Relaxed structures: amorphous Hf66Nb20Si14 oxide

A learned potential made each cell by melting and quenching, and DFT then relaxed it at 0 K.

A cell of the glass, with its volume free (Hf21Nb6O67Si5), relaxed in r2SCAN+rVV10:
99
Lattice="10.9027 0 0 0 10.9027 0 0 0 10.9027" pbc="T T T"
O 1.136 1.851 0.205
O 10.241 4.187 0.242
Hf 9.707 2.018 0.288
O 4.79 2.674 0.42
O 1.295 9.508 0.396
Nb 4.408 4.667 0.48
O 10.267 10.899 0.576
O 4.441 8.567 0.729
Hf 7.968 10.22 0.658
O 3.278 0.558 0.754
O 8.011 3.366 0.755
O 6.118 0.284 1.074
Si 9.035 4.594 1.299
O 8.576 6.113 1.349
O 7.14 8.343 1.253
Hf 1.341 0.283 1.71
Hf 6.441 2.272 1.713
O 3.319 5.514 1.688
O 8.257 1.092 1.83
Hf 4.545 10.147 1.806
O 5.792 4.409 1.879
O 10.605 1.665 2.243
O 9.016 9.521 2.381
O 9.514 4.099 2.763
Hf 8.449 7.588 2.78
O 2.847 10.347 2.909
O 1.974 2.181 3.061
O 5.033 1.39 3.223
O 2.171 7.72 3.187
Hf 9.421 0.328 3.413
O 1.175 4.967 3.379
O 7.017 3.064 3.534
Hf 0.18 3.21 3.524
Nb 2.829 6.056 3.513
O 0.43 10.462 3.51
O 5.447 9.511 3.608
O 6.973 6.642 3.735
Hf 6.007 4.864 3.86
O 9.843 6.634 3.934
O 4.638 6.538 3.967
O 4.135 4.13 4.163
Hf 3.473 2.309 4.264
Hf 1.953 9.347 4.419
O 7.677 0.647 4.611
O 9.763 2.026 4.646
O 7.876 8.862 4.568
Hf 5.72 0.202 4.805
Hf 5.803 7.872 4.969
Hf 7.951 2.657 5.248
Nb 0.272 6.12 5.164
O 0.547 8.114 5.235
O 3.748 0.586 5.398
O 2.201 6.092 5.354
O 3.702 8.637 5.465
O 0.135 3.985 5.552
O 7.147 4.583 5.636
O 5.943 2.04 6.025
O 2.363 2.626 6.037
O 6.063 9.629 6.299
O 9.831 10.052 6.305
Nb 8.184 9.133 6.411
O 1.529 10.052 6.352
O 7.398 7.343 6.478
Si 0.935 3.13 6.721
O 5.005 6.769 6.688
O 10.717 6.447 6.904
Hf 2.52 0.678 7.031
O 0.387 1.618 7.11
Hf 0.315 8.544 7.194
O 8.037 2.198 7.312
Nb 3.767 8.131 7.322
Hf 7.02 5.592 7.519
Si 6.365 2.411 7.606
O 7.789 10.542 7.722
O 3.841 10.16 7.752
O 2.068 7.802 7.949
O 6.02 3.914 8.042
O 1.049 4.093 7.988
O 8.735 4.84 8.026
O 9.291 8.273 7.969
Hf 9.489 0.853 8.167
Hf 5.85 10.261 8.386
O 5.731 1.324 8.599
O 2.859 1.559 8.792
O 5.059 8.302 8.771
O 0.042 10.193 8.891
Hf 10.37 4.607 9.063
O 10.023 2.522 9.227
O 7.581 6.938 9.389
Si 9.095 7.522 9.423
O 10.316 6.526 9.66
O 8.546 0.726 10.003
O 6.765 9.597 9.999
O 5.254 5.877 10.305
O 2.879 3.989 10.411
Nb 2.909 2.091 10.52
O 9.459 8.761 10.513
Si 10.849 9.739 10.474
Hf 5.937 7.79 10.603

A cell of the glass, with its volume free (Hf21Nb6O65Si4), relaxed in r2SCAN+rVV10:
96
Lattice="10.6872 0 0 0 10.6872 0 0 0 10.6872" pbc="T T T"
O 5.32 3.145 0.22
O 7.618 7.748 0.25
O 0.525 4.178 0.444
O 0.177 7.995 0.516
O 8.619 0.223 0.594
O 2.899 1.654 0.78
O 5.16 6.3 0.859
Hf 9.081 8.929 0.937
Nb 1.197 2.283 1.018
O 9.115 2.737 1.138
O 2.122 6.387 1.126
Hf 4.848 1.553 1.353
O 8.307 5.261 1.442
Hf 5.832 8.242 1.436
Hf 6.157 4.679 1.586
Si 1.258 5.058 1.605
O 4.866 10.106 1.56
Si 8.432 1.405 1.667
O 6.84 1.564 2
O 2.073 9.36 2.075
O 2.072 3.831 2.326
O 7.477 9.063 2.431
O 0.578 1.402 2.457
O 4.914 3.365 2.548
O 0.119 5.835 2.497
Hf 0.938 7.813 2.475
O 9.961 8.83 2.852
O 6.164 6.262 3.078
Hf 3.547 9.969 3.132
O 8.872 0.956 3.187
Nb 8.947 5.01 3.216
O 4.486 8.175 3.2
O 4.032 1.241 3.261
O 7.396 3.872 3.34
O 10.128 3.744 3.8
Hf 6.819 1.976 4.048
Hf 3.385 3.21 4.018
O 3.677 5.285 3.981
Hf 8.527 9.708 4.052
O 1.642 7.518 4.313
O 8.656 6.416 4.364
Nb 4.875 6.642 4.373
Hf 10.544 1.966 4.495
O 6.689 10.685 4.63
O 1.811 2.206 4.702
O 5.28 2.745 5.047
O 2.867 10.041 5.069
O 10.48 10.536 5.055
O 8.329 2.141 5.286
O 5.95 5.318 5.626
O 5.883 7.822 5.609
O 8.126 8.782 5.72
Si 1.805 7.017 5.823
Nb 1.344 10.061 6.048
Hf 7.629 6.611 6.118
Si 5.309 3.93 6.178
O 3.691 3.993 6.29
O 1.049 5.642 6.253
O 3.337 6.719 6.271
O 10.492 2.648 6.466
Hf 6.417 9.761 6.488
O 8.545 4.738 6.664
O 1.233 8.32 6.715
Hf 8.373 2.668 7.22
O 9.314 7.119 7.232
O 6.322 3.386 7.298
O 1.546 0.566 7.439
O 6.921 0.912 7.412
O 4.632 9.612 7.484
Hf 10.246 5.356 7.678
Hf 2.868 5.226 7.791
O 9.473 1.053 8.084
O 6.765 6.713 8.08
Nb 0.6 2.091 8.195
O 1.714 3.587 8.242
O 7.264 9.262 8.243
O 9.819 3.566 8.659
O 4.554 4.507 8.722
O 1.146 6.271 8.731
O 4.001 1.253 8.827
Hf 5.564 2.527 9.046
Hf 8.39 7.652 8.96
O 3.51 6.705 9.137
Hf 7.975 0.255 9.169
Nb 4.351 10.082 9.226
O 7.666 2.477 9.369
O 9.317 5.898 9.491
Hf 5.431 6.23 9.516
O 9.322 9.314 9.608
O 2.66 9.351 9.65
Hf 1.879 7.527 10.041
O 5.968 0.562 10.085
O 0.532 1.604 10.053
O 6.857 4.865 10.218
O 5.257 8.49 10.161
Hf 8.738 4.138 10.341

A cell of the glass, with its volume free (Hf21Nb6O67Si5), relaxed in r2SCAN+rVV10:
99
Lattice="10.8086 0 0 0 10.8086 0 0 0 10.8086" pbc="T T T"
O 1.854 2.384 0.105
O 5.311 6.394 0.203
O 0.006 0.745 0.632
Nb 7.144 6.606 0.641
O 9.664 6.656 0.932
Hf 2.078 0.599 0.998
O 7.539 4.838 0.958
O 6.007 9.659 1.137
O 3.14 4.688 1.216
O 3.563 8.066 1.227
O 9.845 3.215 1.286
O 9.686 9.238 1.38
O 1.167 6.675 1.49
O 1.455 9.544 1.846
Hf 10.514 4.985 1.89
Nb 0.16 8.112 2.25
O 3.633 0.088 2.383
O 7.221 7.197 2.371
Hf 10.14 0.26 2.547
O 6.872 2.26 2.723
Si 3.71 4.444 2.669
Hf 7.085 4.121 2.83
Nb 3.297 9.01 2.829
O 8.137 10.729 2.839
O 5.256 4.961 2.869
Hf 6.79 9.217 2.887
O 1.281 1.158 2.992
O 3.531 2.946 3.238
O 8.96 4.823 3.268
O 4.858 8.149 3.487
O 10.423 6.8 3.603
O 0.625 4.301 3.66
O 3.105 5.577 3.69
O 1.866 7.944 3.71
O 10.644 9.532 3.834
O 9.624 1.745 3.852
Hf 2.907 1.269 4.082
O 8.109 8.431 4.345
Hf 7.433 1.183 4.377
Hf 8.6 6.516 4.628
O 6.251 10.173 4.609
Nb 9.981 3.411 4.711
Hf 1.411 6.061 4.716
Hf 4.871 6.363 4.718
O 2.844 10.067 4.65
O 6.868 5.443 4.752
O 8.04 3.203 4.999
O 5.803 2.03 5.275
Hf 1.132 9.252 5.357
O 9.867 5.262 5.731
O 4.709 4.614 5.826
O 3.293 6.992 5.795
O 5.858 7.746 5.933
O 8.275 0.054 5.979
O 2.529 1.94 5.985
O 0.541 0.167 6.116
O 0.78 7.43 6.149
Nb 7.161 9.01 6.068
Hf 6.438 3.618 6.224
O 1.925 4.894 6.231
O 10.663 2.782 6.253
O 8.501 7.362 6.551
Hf 3.294 3.611 6.924
Nb 0.921 1.496 7.403
O 7.834 2.374 7.555
Hf 2.428 6.646 7.583
O 7.624 4.88 7.7
Hf 9.487 5.955 7.67
O 5.149 2.941 7.802
O 6.905 9.682 7.836
Hf 8.506 0.38 7.968
O 2.352 8.624 8.041
O 9.762 9.703 8.214
O 0.681 5.911 8.338
O 1.905 2.932 8.384
O 3.464 5.034 8.382
O 1.527 0.166 8.543
O 10.184 1.588 8.638
Si 8.01 3.578 8.653
O 9.46 4.059 9.174
Si 5.5 2.429 9.343
O 9.553 7.128 9.265
Si 1.903 9.573 9.262
O 5.553 0.832 9.421
O 4.712 8.428 9.591
O 6.926 3.15 9.77
O 2.694 6.675 9.992
Hf 9.355 9.071 10.029
Hf 6.127 9.824 9.972
O 8.088 10.668 9.951
O 0.691 8.735 10.075
Hf 2.791 4.13 10.163
Hf 0.518 6.629 10.24
O 4.384 3.02 10.312
O 7.513 8.107 10.29
Hf 10.694 2.661 10.426
O 2.834 10.193 10.435
Si 4.048 7.403 10.633
O 0.708 4.629 10.751

A cell of the glass, with its volume free (Hf21Nb8O70Si4), relaxed in r2SCAN+rVV10:
103
Lattice="11.0085 0 0 0 11.0085 0 0 0 11.0085" pbc="T T T"
O 8.896 1.265 0.375
O 4.964 9.562 0.424
Hf 5.563 0.522 0.484
O 4.208 4.303 0.535
Si 0.673 3.729 0.578
O 1.045 5.36 0.639
O 1.578 10.59 0.638
Hf 8.265 3.189 0.945
O 9.601 6.802 0.851
Nb 7.706 6.847 1.021
O 1.961 2.932 1.109
O 6.86 5.077 1.175
Nb 0.412 6.961 1.342
O 4.194 1.643 1.363
Si 3.509 3.062 1.402
O 7.806 8.791 1.484
O 10.456 3.309 1.555
Hf 8.735 10.648 1.697
O 5.848 7.266 1.848
Hf 4.019 8.454 1.818
O 10.459 9.566 1.795
O 6.779 0.457 2.046
O 1.889 8.176 1.984
Hf 5.114 5.389 2.344
Nb 1.086 10.111 2.598
O 8.523 4.124 2.784
O 3.624 6.643 2.802
O 3.104 10.151 2.823
O 3.793 3.684 2.934
O 9.028 1.428 2.964
O 0.423 6.393 3.055
O 8.058 6.792 3.249
O 0.746 0.669 3.514
Hf 7.061 8.538 3.492
O 5.098 8.963 3.516
O 8.201 10.165 3.605
O 5.755 2.29 3.737
Hf 10.021 3.016 3.67
Hf 7.248 1.046 4.05
O 5.96 5.17 4.048
O 0.984 3.219 4.142
Hf 2.106 7.136 4.127
Si 4.306 2.718 4.215
O 0.804 9.013 4.156
Hf 7.881 5.148 4.432
O 3.326 1.428 4.456
Hf 3.952 10.289 4.68
O 2.623 5.427 4.941
O 8.077 2.97 4.952
O 9.984 5.004 5.002
O 5.819 10.851 5.203
O 2.961 8.556 5.342
Hf 1.276 1.338 5.381
O 7.285 8.602 5.482
O 4.379 3.587 5.6
Hf 1.034 4.6 5.621
O 10.431 2.331 5.77
O 0.725 6.809 5.782
O 8.065 0.594 5.871
O 0.193 10.884 6.144
Hf 0.895 9.097 6.249
O 7.948 6.197 6.28
O 2.72 10.866 6.338
O 2.055 2.949 6.641
Nb 8.732 2.229 6.714
Nb 9.908 6.457 6.664
O 10.034 8.271 6.735
Nb 7.143 9.94 6.728
Si 3.65 3.083 6.952
O 4.467 1.726 7.322
O 8.36 3.926 7.435
O 0.102 4.983 7.435
O 5.509 10.123 7.806
O 8.568 10.35 7.886
O 7.153 8.284 8.016
O 7.226 1.649 8.129
Hf 3.631 0.047 8.178
Hf 7.222 6.287 8.277
O 1.39 8.891 8.266
O 9.769 2.031 8.416
O 3.986 3.851 8.356
O 9.245 6.177 8.531
O 2.586 6.03 8.748
O 5.158 6.947 8.719
Hf 9.968 4.064 8.872
O 1.817 0.431 9.003
Hf 5.757 2.593 9.004
O 6.197 4.648 9.158
O 3.714 9.221 9.212
Hf 8.548 0.574 9.43
Nb 2.497 7.703 9.443
Hf 5.812 8.858 9.498
O 4.6 1.053 9.712
Hf 4.335 5.408 9.681
O 0.455 3.473 10.032
Nb 0.901 10.174 9.994
O 10.125 10.416 10.057
O 6.996 10.497 10.21
O 7.126 7.247 10.301
O 8.818 4.247 10.471
O 1.018 8.097 10.59
O 6.593 2.334 10.839
O 3.662 7.122 10.919

A cell of the glass, with its volume free (Hf22Nb6O69Si5), relaxed in r2SCAN+rVV10:
102
Lattice="10.734 0 0 0 10.734 0 0 0 10.734" pbc="T T T"
O 10.579 8.107 0.002
O 10.08 3.926 0.139
O 6.957 5.714 0.329
Hf 10.664 5.922 0.326
O 1.831 1.912 0.394
O 10.05 1.413 0.64
O 3.404 8.574 0.695
O 7.085 0.005 0.817
Nb 3.239 0.532 0.935
O 1.638 4.495 0.975
O 1.435 6.805 1.322
Hf 1.396 8.783 1.349
Hf 0.402 2.926 1.645
O 9.233 6.045 1.685
Si 7.634 5.959 1.771
O 3.421 1.931 2.173
O 4.809 10.432 2.245
O 7.143 7.41 2.286
O 4.195 5.341 2.378
O 2.355 10.29 2.447
O 8.354 1.398 2.514
O 6.136 2.483 2.66
O 10.627 9.162 2.737
Nb 6.368 0.648 2.766
O 7.109 4.832 2.838
Hf 2.32 5.694 2.787
O 9.85 3.662 3.006
O 7.76 9.821 3.133
O 0.547 1.352 3.201
O 2.306 7.837 3.327
Hf 9.654 0.141 3.497
O 1.611 3.751 3.549
Si 7.069 8.41 3.503
Hf 8.001 3.105 3.638
Hf 3.629 9.315 3.833
Hf 2.464 1.821 3.91
Hf 5.209 4.552 3.858
O 0.532 6.119 3.924
O 5.497 8.446 3.956
O 4.121 2.988 4.422
Hf 0.426 8.154 4.471
O 6.224 0.624 4.628
O 3.643 0.373 4.707
Hf 0.061 4.429 4.822
O 8.959 1.597 4.941
O 3.394 5.658 4.855
O 7.643 7.952 4.949
O 8.787 4.47 5.07
O 9.733 9.626 5.082
O 6.519 3.273 5.162
O 1.68 9.503 5.237
O 6.077 5.746 5.276
Hf 4.903 1.724 5.804
O 3.915 8.475 5.806
O 10.041 7.247 5.956
Hf 5.778 7.634 6.018
O 2.709 2.138 6.132
O 0.228 2.477 6.347
O 1.113 5.173 6.42
Hf 7.402 4.693 6.509
Nb 2.998 6.081 6.642
Hf 8.667 8.711 6.576
Nb 9.156 1.654 6.851
Hf 2.659 9.56 7.017
Si 1.569 2.053 7.23
O 1.825 7.517 7.167
O 6.578 9.102 7.241
O 8.81 10.666 7.229
O 4.35 0.062 7.275
O 7.518 6.742 7.271
O 7.745 2.722 7.377
O 9.425 4.664 7.439
O 4.678 6.581 7.383
O 5.112 2.719 7.498
O 1.359 0.446 7.743
Hf 10.626 6.299 7.7
O 3.146 4.656 7.929
O 10.004 8.313 8.182
O 1.654 2.719 8.723
O 6.879 4.598 8.69
Hf 5.465 10.024 8.74
O 9.749 2.053 8.806
O 3.458 8.888 8.815
O 6.811 0.787 9.073
Hf 5.849 2.758 9.235
Hf 8.878 3.929 9.264
O 1.011 5.603 9.269
Hf 7.048 6.701 9.349
O 9.176 6.034 9.49
Nb 2.739 4.543 9.735
Si 9.544 8.763 9.686
Hf 0.652 1.052 9.754
O 5.505 8.068 9.784
O 7.993 8.407 9.83
O 9.638 10.383 9.777
O 3.5 6.286 10.046
Si 3.889 7.875 10.064
O 4.463 0.564 10.222
O 4.245 3.521 10.166
O 7.612 2.738 10.466
Nb 8.253 0.927 10.584
O 1.644 10.264 10.652

A cell of the glass, with its volume free (Hf21Nb6O65Si4), relaxed in r2SCAN+rVV10:
96
Lattice="10.5418 0 0 0 10.5418 0 0 0 10.5418" pbc="T T T"
Hf 6.125 5.761 0.016
O 4.054 10.074 0.009
O 2.237 2.029 0.104
O 5.296 7.625 0.114
O 8.152 5.941 0.193
Nb 0.528 1.111 0.408
Hf 8.668 3.58 0.493
Si 8.99 7.325 0.505
O 1.194 5.234 0.587
O 2.673 7.978 0.623
Hf 2.879 3.871 0.699
O 4.189 5.376 0.658
O 8.085 8.717 0.722
O 6.506 0.339 1.07
O 6.617 4.023 1.24
Nb 2.901 9.704 1.47
O 10.516 2.931 1.558
O 9.982 7.056 1.72
O 10.062 0.105 1.861
O 8.114 2.113 2.031
O 4.131 2.837 1.986
Hf 4.196 6.991 1.966
O 6.279 6.611 2.052
O 1.922 0.688 2.16
Hf 5.995 2.138 2.19
Hf 8.101 10.334 2.305
O 8.882 4.583 2.357
Hf 0.46 5.511 2.512
O 2.192 4.136 2.61
O 4.231 8.938 2.556
O 2.269 6.616 2.905
Hf 6.863 5.108 3.131
O 1.617 9.015 3.174
Nb 9.586 2.769 3.294
O 6.586 0.734 3.588
O 4.658 5.589 3.562
O 8.12 8.734 3.565
O 5.835 3.459 3.727
Hf 0.649 0.155 3.799
Nb 3.711 3.898 3.789
O 9.112 0.788 4.02
Si 1.679 7.649 4.018
O 0.698 2.163 4.093
O 10.431 4.384 4.178
O 0.174 6.979 4.203
O 3.797 2.159 4.534
O 8.149 3.131 4.68
O 8.103 5.787 4.695
Nb 9.112 7.964 4.982
O 2.489 4.564 5.181
O 10.337 9.333 5.198
O 1.941 0.128 5.437
Hf 7.501 0.809 5.398
O 2.494 7.641 5.393
Si 8.14 4.449 5.704
Hf 0.68 3.576 5.878
O 5.507 0.06 5.967
Hf 3.684 0.967 6.035
O 7.894 9.494 6.151
O 10.143 1.847 6.432
O 6.684 4.515 6.397
O 6.173 7.175 6.376
Hf 2.623 6.155 6.697
O 9.197 7.303 6.748
O 2.075 2.36 6.801
O 9.282 4.127 6.78
O 4.332 5.352 6.959
O 7.433 1.877 7.11
Si 5.874 5.75 7.08
Hf 0.829 0.36 7.213
O 0.955 5.144 7.177
Hf 6.021 8.995 7.165
O 4.412 2.336 7.358
O 4.262 8.569 7.987
O 0.85 9.011 7.955
O 9.417 0.146 8.098
O 2.792 0.298 8.065
Hf 9.266 8.705 8.143
Hf 9.193 2.316 8.247
Hf 5.966 2.069 8.576
O 6.231 5.686 8.64
O 2.191 6.867 8.592
O 5.97 0.125 8.73
Nb 2.803 2.339 8.684
O 7.301 8.559 8.744
O 0.752 1.7 8.843
O 2.282 4.109 9.106
Hf 2.621 8.824 9.103
Hf 0.67 5.566 9.213
O 7.472 3.05 9.434
O 9.879 4.054 9.399
O 9.916 7.38 9.641
O 4.439 2.726 9.805
O 9.318 1.622 10.299
Hf 6.124 9.394 10.305
O 1.337 10.026 10.443
